Relaxed structures from a DFT study of Au on Zr's site in HfZrO4 (P-1)

They can include metastable forms and reference structures, such as a clean host or a free molecule. Learned potentials proposed many of the starting structures, and made any amorphous part.

A periodic cell (AuHf12O48Zr11, charge -2, net moment 1 μB), relaxed in HSE06:
72
Lattice="-6.0065 5.1987 -5.2178 -6.0416 -5.2094 -5.2139 -3.3502 0.0228 10.493" pbc="T T T"
O -8.382 -0.869 -7.01
Hf -7.326 -2.415 -6.294
Hf -7.313 2.858 -6.292
Au -9.957 0.127 -6.099
O -9.092 1.986 -6.068
O -11.019 -1.431 -5.214
O -6.257 -3.961 -5.148
O -6.266 1.258 -5.095
O -11.466 1.324 -4.981
O -8.095 -1.767 -4.379
O -8.054 3.493 -4.376
Hf -9.828 -2.851 -4.089
Hf -9.773 2.421 -4.112
Zr -6.898 -0.253 -3.663
Zr -12.062 -0.238 -3.649
O -8.6 0.886 -3.389
O -5.457 3.702 -2.763
O -10.461 -1.353 -2.678
O -5.282 -1.338 -2.69
O -6.007 -3.755 -2.61
O -5.817 1.266 -2.454
O -10.922 1.334 -2.433
O -7.644 -0.901 -1.78
O -2.454 -0.787 -1.781
O -12.769 -0.852 -1.739
O -7.649 4.336 -1.741
Zr -14.501 0.244 -1.474
Zr -9.367 0.211 -1.482
Zr -4.231 0.207 -1.488
Hf -6.425 -2.442 -1.097
Hf -6.459 2.805 -1.087
O -8.215 -3.456 -0.78
O -8.18 1.715 -0.767
O -3.058 1.761 -0.801
O -10.044 -1.265 -0.074
O -4.897 -1.266 -0.081
O -5.361 1.229 0.149
O -10.485 1.283 0.152
O -7.218 -1.726 0.838
O -12.34 -1.782 0.871
O -7.244 3.484 0.851
Hf -8.94 -2.79 1.126
Hf -8.937 2.386 1.129
Zr -6.037 -0.231 1.544
Zr -11.235 -0.189 1.583
Zr -0.811 -0.196 1.587
O -12.877 0.86 1.643
O -7.772 -4.334 1.83
O -2.645 0.822 1.815
O -7.75 0.875 1.836
O -4.459 -1.35 2.524
O -9.511 -1.347 2.546
O -9.555 3.882 2.529
O -10.07 -3.836 2.755
O -10.048 1.384 2.782
O -4.934 1.357 2.764
O -6.74 -0.837 3.475
Zr -8.498 0.219 3.737
Zr -3.34 0.232 3.722
Hf -5.584 -2.386 4.175
Hf -5.566 2.817 4.182
O -7.342 -3.395 4.39
O -7.305 1.748 4.436
O -4.009 -1.255 5.134
O -9.075 3.964 5.149
O -9.133 -1.249 5.182
O -4.478 1.281 5.37
O -6.307 -1.722 6.084
Hf -8.054 -2.841 6.397
Hf -8.051 2.389 6.369
Zr -5.141 -0.202 6.783
O -6.863 0.878 7.071

A periodic cell (AuHf12O48Zr11, charge -3), relaxed in HSE06:
72
Lattice="-6.0065 5.1987 -5.2178 -6.0416 -5.2094 -5.2139 -3.3502 0.0228 10.493" pbc="T T T"
O -8.413 -1.132 -7.209
Hf -7.306 -2.442 -6.303
Hf -7.335 2.85 -6.286
O -9.1 1.945 -6.043
Au -9.776 0.041 -5.859
O -11.025 -1.439 -5.19
O -6.228 -3.99 -5.139
O -6.261 1.256 -5.086
O -8.07 -1.784 -4.373
O -8.082 3.522 -4.404
Hf -9.822 -2.851 -4.08
Hf -9.813 2.378 -4.143
Zr -12.031 -0.187 -3.696
Zr -6.899 -0.248 -3.655
Zr -6.822 4.991 -3.634
O -8.543 0.95 -3.322
O -5.472 3.696 -2.773
O -10.437 -1.345 -2.679
O -5.277 -1.333 -2.701
O -6.011 -3.755 -2.607
O -10.905 1.305 -2.417
O -5.801 1.266 -2.442
O -12.77 -0.856 -1.796
O -7.647 -0.902 -1.797
O -2.478 -0.827 -1.811
O -7.662 4.331 -1.749
Zr -14.488 0.232 -1.487
Zr -9.348 0.216 -1.47
Zr -4.23 0.215 -1.484
Hf -6.428 -2.447 -1.093
Hf -6.458 2.819 -1.085
O -8.238 -3.443 -0.792
O -3.028 1.702 -0.752
O -8.15 1.704 -0.734
O -10.069 -1.26 -0.073
O -4.895 -1.237 -0.091
O -5.363 1.245 0.155
O -10.461 1.302 0.15
O -5.673 -3.662 0.382
O -12.393 -1.739 0.777
O -7.3 -1.606 0.786
O -7.264 3.532 0.82
Hf -8.934 -2.781 1.12
Hf -8.922 2.392 1.135
Zr -6.041 -0.23 1.535
Zr -11.25 -0.218 1.586
O -12.849 0.889 1.65
O -7.799 -4.33 1.828
O -2.643 0.826 1.833
O -7.724 0.925 1.868
O -4.474 -1.368 2.516
O -9.422 -1.349 2.547
O -9.566 3.873 2.527
O -10.076 -3.855 2.762
O -10.063 1.355 2.799
O -4.928 1.356 2.758
O -6.732 -0.841 3.465
Zr -8.494 0.213 3.738
Zr -3.346 0.234 3.726
Hf -5.577 -2.389 4.171
Hf -5.574 2.833 4.155
O -7.33 -3.406 4.384
O -7.297 1.733 4.435
O -4.013 -1.247 5.131
O -9.085 3.945 5.132
O -9.135 -1.252 5.179
O -4.489 1.291 5.371
O -6.318 -1.705 6.064
Hf -8.053 -2.853 6.405
Hf -8.047 2.392 6.359
Zr -5.142 -0.201 6.773
O -6.842 0.907 7.079

A periodic cell (AuHf12O48Zr11, charge +1), relaxed in DD-RSH-CAM:
72
Lattice="-6.0065 5.1987 -5.2178 -6.0416 -5.2094 -5.2139 -3.3502 0.0228 10.493" pbc="T T T"
O -8.512 -0.897 -7.055
Au -10.182 0.082 -6.988
Hf -7.388 2.754 -6.351
Hf -7.357 -2.447 -6.279
O -9.196 1.557 -6.058
O -10.928 -1.074 -5.433
O -6.239 1.243 -5.12
O -6.271 -3.941 -5.049
O -11.55 1.465 -4.86
O -8.154 3.432 -4.511
O -8.106 -1.726 -4.433
Hf -9.807 -2.805 -4.107
Hf -9.881 2.346 -4.098
Zr -6.95 -0.22 -3.691
Zr -12.054 -0.148 -3.682
O -8.624 0.9 -3.371
O -5.384 -1.365 -2.724
O -10.505 -1.346 -2.747
O -5.225 3.903 -2.748
O -5.785 1.387 -2.5
O -5.742 -3.959 -2.377
O -10.909 1.328 -2.391
O -7.654 4.26 -1.895
O -12.812 -0.908 -1.798
O -7.667 -0.906 -1.822
O -2.562 -0.936 -1.843
Zr -14.487 0.2 -1.451
Zr -9.324 0.227 -1.489
Zr -4.233 0.229 -1.52
Hf -6.445 2.846 -1.062
Hf -6.457 -2.401 -1.015
O -3.037 1.712 -0.782
O -8.179 -3.523 -0.748
O -8.136 1.718 -0.743
O -10.041 -1.275 -0.108
O -4.928 -1.209 -0.105
O -5.342 1.349 0.142
O -10.453 1.269 0.186
O -12.354 -1.679 0.811
O -7.293 -1.636 0.786
O -7.177 3.532 0.78
Hf -8.93 -2.835 1.119
Hf -8.889 2.404 1.121
Zr -0.966 -0.267 1.477
Zr -11.073 -0.242 1.512
Zr -6.036 -0.206 1.542
O -2.587 0.9 1.822
O -7.772 -4.295 1.907
O -12.836 0.913 1.898
O -7.709 0.932 1.886
O -9.621 -1.358 2.528
O -4.482 -1.35 2.507
O -9.592 3.843 2.536
O -10.065 -3.881 2.814
O -10.037 1.321 2.766
O -4.88 1.339 2.764
O -6.792 -0.915 3.413
Zr -8.469 0.221 3.743
Zr -3.34 0.215 3.725
Hf -5.561 2.831 4.137
Hf -5.587 -2.384 4.175
O -7.284 -3.518 4.537
O -7.255 1.698 4.482
O -4.017 -1.266 5.126
O -9.183 3.912 5.141
O -9.136 -1.286 5.151
O -4.456 1.275 5.384
O -6.339 -1.707 6.048
Hf -7.991 2.371 6.312
Hf -8.064 -2.748 6.359
Zr -5.132 -0.214 6.786
O -6.831 0.9 7.091

A periodic cell (AuHf12O48Zr11, net moment 1 μB), relaxed in DD-RSH-CAM:
72
Lattice="-6.0065 5.1987 -5.2178 -6.0416 -5.2094 -5.2139 -3.3502 0.0228 10.493" pbc="T T T"
O -8.482 -0.896 -7.044
Au -10.172 0.073 -6.979
Hf -7.35 -2.436 -6.278
Hf -7.369 2.788 -6.337
O -9.099 1.735 -5.975
O -10.943 -1.124 -5.44
O -6.262 -3.938 -5.054
O -6.24 1.243 -5.108
O -11.516 1.455 -4.868
O -8.133 3.488 -4.479
O -8.11 -1.726 -4.436
Hf -9.819 -2.803 -4.115
Hf -9.842 2.36 -4.098
Zr -12.046 -0.161 -3.702
Zr -6.934 -0.238 -3.677
O -8.608 0.897 -3.359
O -5.446 3.725 -2.829
O -5.369 -1.401 -2.716
O -10.5 -1.34 -2.749
O -5.797 1.277 -2.469
O -5.763 -3.977 -2.393
O -10.902 1.328 -2.389
O -7.698 4.277 -1.853
O -12.806 -0.902 -1.809
O -7.672 -0.933 -1.822
O -2.534 -0.903 -1.848
Zr -14.486 0.206 -1.465
Zr -9.329 0.218 -1.487
Zr -4.228 0.22 -1.509
Hf -6.455 2.836 -1.099
Hf -6.441 -2.424 -1.023
O -3.033 1.714 -0.783
O -8.177 -3.517 -0.741
O -8.148 1.707 -0.749
O -10.051 -1.276 -0.105
O -4.927 -1.21 -0.103
O -5.343 1.337 0.143
O -10.458 1.27 0.189
O -12.374 -1.678 0.821
O -7.282 -1.644 0.785
O -7.182 3.526 0.773
Hf -8.926 -2.827 1.117
Hf -8.89 2.406 1.117
Zr -0.94 -0.262 1.501
Zr -11.089 -0.24 1.528
Zr -6.036 -0.206 1.536
O -2.599 0.92 1.84
O -7.76 -4.291 1.89
O -12.806 0.936 1.909
O -7.716 0.926 1.875
O -9.598 -1.348 2.524
O -4.49 -1.339 2.507
O -9.58 3.865 2.504
O -10.057 -3.866 2.804
O -10.027 1.339 2.774
O -4.905 1.353 2.763
O -6.793 -0.913 3.413
Zr -8.471 0.224 3.741
Zr -3.349 0.229 3.72
Hf -5.575 2.836 4.143
Hf -5.587 -2.383 4.17
O -7.281 -3.517 4.527
O -7.263 1.705 4.464
O -4.028 -1.265 5.119
O -9.158 3.935 5.104
O -9.133 -1.28 5.157
O -4.46 1.283 5.383
O -6.342 -1.703 6.045
Hf -8.025 2.358 6.324
Hf -8.053 -2.779 6.37
Zr -5.138 -0.209 6.777
O -6.836 0.903 7.09

A periodic cell (AuHf12O48Zr11, charge -1), relaxed in DD-RSH-CAM:
72
Lattice="-6.0065 5.1987 -5.2178 -6.0416 -5.2094 -5.2139 -3.3502 0.0228 10.493" pbc="T T T"
O -8.494 -0.803 -6.922
Hf -7.347 -2.408 -6.278
Hf -7.292 2.857 -6.309
O -9.057 1.871 -6.051
Au -9.929 0.149 -5.992
O -10.958 -1.398 -5.311
O -6.259 -3.942 -5.147
O -6.251 1.27 -5.09
O -11.315 1.219 -5.038
O -8.113 -1.744 -4.391
O -8.077 3.522 -4.43
Hf -9.817 -2.869 -4.086
Hf -9.749 2.458 -4.077
Zr -6.903 -0.241 -3.672
Zr -12.086 -0.262 -3.626
O -8.591 0.913 -3.374
O -5.488 3.697 -2.792
O -10.489 -1.354 -2.704
O -5.309 -1.329 -2.702
O -6.003 -3.755 -2.605
O -10.911 1.347 -2.436
O -5.8 1.256 -2.447
O -12.787 -0.882 -1.76
O -7.662 -0.922 -1.808
O -2.485 -0.855 -1.819
O -7.675 4.302 -1.778
Zr -9.367 0.213 -1.487
Zr -4.22 0.197 -1.494
Zr -14.498 0.256 -1.472
Hf -6.452 -2.425 -1.118
Hf -6.466 2.799 -1.122
O -8.17 1.693 -0.756
O -3.035 1.721 -0.775
O -8.188 -3.492 -0.744
O -10.045 -1.265 -0.087
O -4.909 -1.298 -0.091
O -5.341 1.237 0.155
O -10.479 1.28 0.162
O -7.216 -1.734 0.821
O -7.206 3.479 0.814
O -12.348 -1.744 0.871
Hf -8.947 -2.787 1.129
Hf -8.925 2.386 1.117
Zr -6.05 -0.231 1.541
Zr -11.261 -0.155 1.594
Zr -0.821 -0.185 1.586
O -12.857 0.919 1.702
O -7.738 -4.308 1.848
O -2.633 0.846 1.845
O -7.744 0.883 1.849
O -4.472 -1.335 2.519
O -9.561 3.885 2.516
O -9.626 -1.334 2.559
O -10.048 -3.837 2.766
O -4.92 1.349 2.779
O -10.024 1.387 2.783
O -6.777 -0.873 3.432
Zr -8.489 0.226 3.745
Zr -3.336 0.231 3.737
Hf -5.598 -2.377 4.18
Hf -5.565 2.814 4.193
O -7.326 -3.425 4.422
O -7.285 1.723 4.465
O -4.017 -1.261 5.13
O -9.094 3.971 5.128
O -9.158 -1.241 5.17
O -4.463 1.287 5.384
O -6.332 -1.68 6.048
Hf -8.054 -2.831 6.394
Hf -8.039 2.388 6.37
Zr -5.147 -0.203 6.778
O -6.839 0.908 7.108

A periodic cell (AuHf12O48Zr11, charge -2, net moment 1 μB), relaxed in DD-RSH-CAM:
72
Lattice="-6.0065 5.1987 -5.2178 -6.0416 -5.2094 -5.2139 -3.3502 0.0228 10.493" pbc="T T T"
O -8.403 -0.903 -7.034
Hf -7.333 -2.416 -6.292
Hf -7.318 2.857 -6.292
Au -9.963 0.115 -6.114
O -9.068 1.96 -6.032
O -11.029 -1.441 -5.214
O -6.244 -3.961 -5.142
O -6.252 1.261 -5.085
O -11.441 1.322 -4.97
O -8.108 -1.746 -4.398
O -8.065 3.525 -4.397
Hf -9.827 -2.849 -4.091
Hf -9.763 2.428 -4.112
Zr -6.905 -0.25 -3.665
Zr -12.07 -0.24 -3.653
O -8.594 0.901 -3.374
O -5.484 3.693 -2.778
O -10.478 -1.349 -2.683
O -5.299 -1.335 -2.699
O -5.998 -3.754 -2.61
O -10.905 1.334 -2.421
O -5.803 1.26 -2.442
O -12.784 -0.876 -1.764
O -7.654 -0.923 -1.804
O -2.471 -0.815 -1.808
O -7.667 4.317 -1.762
Zr -14.494 0.247 -1.473
Zr -9.357 0.209 -1.482
Zr -4.225 0.204 -1.49
Hf -6.429 -2.447 -1.095
Hf -6.467 2.807 -1.091
O -8.198 -3.48 -0.758
O -3.045 1.732 -0.775
O -8.164 1.691 -0.746
O -10.053 -1.265 -0.082
O -4.906 -1.272 -0.092
O -5.348 1.224 0.158
O -10.47 1.285 0.159
O -12.355 -1.755 0.848
O -7.23 -1.705 0.815
O -7.26 3.506 0.826
Hf -8.933 -2.792 1.125
Hf -8.932 2.388 1.128
Zr -6.043 -0.234 1.541
Zr -11.243 -0.187 1.586
Zr -0.821 -0.192 1.589
O -12.846 0.901 1.668
O -2.635 0.848 1.843
O -7.756 -4.312 1.853
O -7.734 0.897 1.858
O -9.52 -1.342 2.538
O -4.472 -1.346 2.514
O -9.572 3.886 2.52
O -10.056 -3.838 2.764
O -10.027 1.38 2.79
O -4.92 1.355 2.774
O -6.757 -0.861 3.447
Zr -8.488 0.219 3.742
Zr -3.335 0.232 3.731
Hf -5.588 -2.381 4.179
Hf -5.571 2.818 4.185
O -7.328 -3.415 4.409
O -7.29 1.725 4.459
O -4.022 -1.256 5.127
O -9.088 3.964 5.137
O -9.151 -1.25 5.174
O -4.466 1.288 5.38
O -6.323 -1.693 6.061
Hf -8.047 -2.841 6.393
Hf -8.047 2.388 6.368
Zr -5.148 -0.198 6.778
O -6.848 0.904 7.096

A periodic cell (AuHf12O48Zr11, charge -3), relaxed in DD-RSH-CAM:
72
Lattice="-6.0065 5.1987 -5.2178 -6.0416 -5.2094 -5.2139 -3.3502 0.0228 10.493" pbc="T T T"
O -8.427 -1.2 -7.262
Hf -7.313 -2.452 -6.294
Hf -7.346 2.851 -6.286
O -9.089 1.955 -6.011
Au -9.785 0.032 -5.941
O -11.047 -1.444 -5.178
O -6.208 -3.995 -5.131
O -6.248 1.258 -5.075
O -8.09 -1.755 -4.4
O -8.089 3.553 -4.409
Hf -9.828 -2.846 -4.082
Hf -9.803 2.389 -4.138
Zr -6.902 -0.252 -3.653
Zr -12.046 -0.192 -3.693
O -8.557 0.94 -3.328
O -5.502 3.688 -2.786
O -10.459 -1.339 -2.675
O -5.287 -1.331 -2.706
O -6 -3.753 -2.606
O -10.891 1.307 -2.404
O -5.791 1.257 -2.429
O -12.788 -0.88 -1.824
O -7.658 -0.922 -1.817
O -2.49 -0.838 -1.835
O -7.674 4.319 -1.764
Zr -14.485 0.229 -1.482
Zr -9.343 0.213 -1.469
Zr -4.225 0.213 -1.48
Hf -6.425 -2.451 -1.083
Hf -6.466 2.823 -1.083
O -8.214 -3.467 -0.764
O -8.135 1.685 -0.726
O -3.018 1.675 -0.724
O -10.077 -1.261 -0.073
O -4.906 -1.239 -0.098
O -5.352 1.24 0.165
O -10.446 1.304 0.153
O -5.628 -3.683 0.379
O -12.418 -1.697 0.745
O -7.295 -1.603 0.774
O -7.29 3.555 0.798
Hf -8.923 -2.779 1.124
Hf -8.92 2.391 1.133
Zr -6.045 -0.23 1.534
Zr -11.251 -0.221 1.584
Zr -0.831 -0.2 1.589
O -12.803 0.937 1.684
O -7.782 -4.307 1.856
O -7.713 0.941 1.883
O -2.631 0.855 1.863
O -4.48 -1.36 2.508
O -9.426 -1.338 2.539
O -9.585 3.875 2.515
O -10.058 -3.858 2.774
O -10.044 1.349 2.808
O -4.916 1.356 2.773
O -6.746 -0.866 3.438
Zr -8.484 0.209 3.74
Zr -3.338 0.238 3.734
Hf -5.579 -2.387 4.173
Hf -5.58 2.834 4.16
O -7.316 -3.431 4.41
O -7.28 1.705 4.459
O -4.029 -1.244 5.123
O -9.1 3.944 5.119
O -9.153 -1.254 5.174
O -4.474 1.301 5.383
O -6.335 -1.674 6.04
Hf -8.042 -2.851 6.406
Hf -8.045 2.394 6.359
Zr -5.15 -0.195 6.772
O -6.829 0.934 7.105
